Relaxed surfaces of CaRh6Si3As (P-6m2)

Miller indices refer to the conventional cell with roughly a = 7.1 Å, c = 3.8 Å. A slab's termination, or an adsorbate's site, needn't be the most stable one. Unless it was free, the lattice is the bulk crystal's, which may come from another functional.

A (10-11) slab (3 As, 3 Ca, 18 Rh and 9 Si atoms), relaxed in RPBE with the first 21 atoms held:
33
Lattice="7.13 0 0 3.565 7.2614 0 0 0 24.4143" pbc="T T F"
Rh 7.13 4.957 6.38
As 3.565 0.104 6.981
Si 2.094 4.126 7.021
Si 5.036 4.126 7.021
Rh 5.004 6.422 7.78
Rh 9.255 6.422 7.78
Rh 2.095 1.975 8.059
Rh 5.035 1.975 8.059
Si 7.13 0.911 8.717
Rh 3.565 4.31 8.935
Ca 7.13 4.022 9.156
Rh 7.13 7.081 9.509
Si 4.993 6.076 10.131
Si 9.267 6.076 10.131
As 3.565 2.271 10.239
Rh 1.411 1.214 10.893
Rh 5.719 1.214 10.893
Rh 2.092 4 11.416
Rh 5.038 4 11.416
Si 7.13 2.929 12.079
Rh 3.565 6.397 12.179
Ca 7.13 6.063 12.373
Rh 3.565 1.854 12.782
Si 1.448 0.825 13.349
Si 5.682 0.825 13.349
As 3.565 4.318 13.612
Rh 5.737 3.254 14.082
Rh 8.523 3.254 14.082
Rh 5.079 6.043 14.674
Rh 9.181 6.043 14.674
Rh 7.13 1.078 15.142
Si 7.13 4.939 15.129
Ca 3.565 0.935 15.583

A (10-11) slab (3 As, 3 Ca, 18 Rh and 9 Si atoms), relaxed in RPBE with the first 21 atoms held:
33
Lattice="7.13 0 0 3.565 7.2614 0 0 0 24.4143" pbc="T T F"
Ca 3.565 0.927 6.337
Rh 7.13 1.058 6.769
Si 7.13 4.912 6.769
Rh 5.081 6.025 7.234
Rh 9.179 6.025 7.234
Rh 5.733 3.237 7.834
Rh 8.527 3.237 7.834
As 3.565 4.307 8.308
Si 1.449 0.814 8.565
Si 5.681 0.814 8.565
Rh 3.565 1.83 9.156
Ca 7.13 6.032 9.509
Rh 3.565 6.397 9.735
Si 7.13 2.929 9.835
Rh 2.092 4 10.498
Rh 5.038 4 10.498
Rh 1.411 1.214 11.021
Rh 5.719 1.214 11.021
As 3.565 2.271 11.675
Si 4.993 6.076 11.783
Si 9.267 6.076 11.783
Rh 7.13 7.129 12.391
Ca 7.13 3.969 12.678
Rh 3.565 4.308 12.976
Si 7.13 0.905 13.196
Rh 2.09 1.976 13.857
Rh 5.04 1.976 13.857
Rh 5.008 6.425 14.124
Rh 9.252 6.425 14.124
As 3.565 0.108 14.925
Si 2.076 4.128 14.865
Si 5.054 4.128 14.865
Rh 7.13 4.96 15.507

A (10-11) slab with CO added as an adsorbate (3 As, 1 C, 3 Ca, 1 O, 18 Rh and 9 Si atoms), relaxed in RPBE with the first 21 atoms held:
35
Lattice="7.13 0 0 3.565 7.2614 0 0 0 24.4143" pbc="T T F"
Rh 7.13 4.957 6.38
As 3.565 0.104 6.981
Si 2.094 4.126 7.021
Si 5.036 4.126 7.021
Rh 5.004 6.422 7.78
Rh 9.255 6.422 7.78
Rh 2.095 1.975 8.059
Rh 5.035 1.975 8.059
Si 7.13 0.911 8.717
Rh 3.565 4.31 8.935
Ca 7.13 4.022 9.156
Rh 7.13 7.081 9.509
Si 4.993 6.076 10.131
Si 9.267 6.076 10.131
As 3.565 2.271 10.239
Rh 1.411 1.214 10.893
Rh 5.719 1.214 10.893
Rh 2.092 4 11.416
Rh 5.038 4 11.416
Si 7.13 2.929 12.079
Rh 3.565 6.397 12.179
Ca 7.131 6.045 12.372
Rh 3.566 1.849 12.775
Si 1.455 0.829 13.344
Si 5.678 0.83 13.343
As 3.565 4.308 13.599
Rh 5.741 3.301 14.082
Rh 8.52 3.3 14.085
Rh 5.021 6.035 14.781
Rh 9.243 6.033 14.782
Rh 7.132 1.132 15.147
Si 7.131 4.94 15.183
Ca 3.563 0.928 15.597
C 3.556 6.724 16.266
O 3.56 6.469 17.442

A (10-11) slab with CO added as an adsorbate (3 As, 1 C, 3 Ca, 1 O, 18 Rh and 9 Si atoms), relaxed in RPBE with the first 21 atoms held:
35
Lattice="7.13 0 0 3.565 7.2614 0 0 0 24.4143" pbc="T T F"
Rh 7.13 4.957 6.38
As 3.565 0.104 6.981
Si 2.094 4.126 7.021
Si 5.036 4.126 7.021
Rh 5.004 6.422 7.78
Rh 9.255 6.422 7.78
Rh 2.095 1.975 8.059
Rh 5.035 1.975 8.059
Si 7.13 0.911 8.717
Rh 3.565 4.31 8.935
Ca 7.13 4.022 9.156
Rh 7.13 7.081 9.509
Si 4.993 6.076 10.131
Si 9.267 6.076 10.131
As 3.565 2.271 10.239
Rh 1.411 1.214 10.893
Rh 5.719 1.214 10.893
Rh 2.092 4 11.416
Rh 5.038 4 11.416
Si 7.13 2.929 12.079
Rh 3.565 6.397 12.179
Ca 7.108 6.053 12.38
Rh 3.574 1.843 12.776
Si 5.7 0.851 13.315
Si 1.466 0.814 13.365
As 3.595 4.312 13.609
Rh 5.752 3.267 14.065
Rh 8.542 3.251 14.095
Rh 5.115 6.029 14.684
Rh 9.208 6.04 14.772
Rh 7.082 1.127 15.203
Si 7.129 4.902 15.16
Ca 3.501 0.95 15.701
C 9.538 7.207 16.352
O 5.425 0.201 17.41
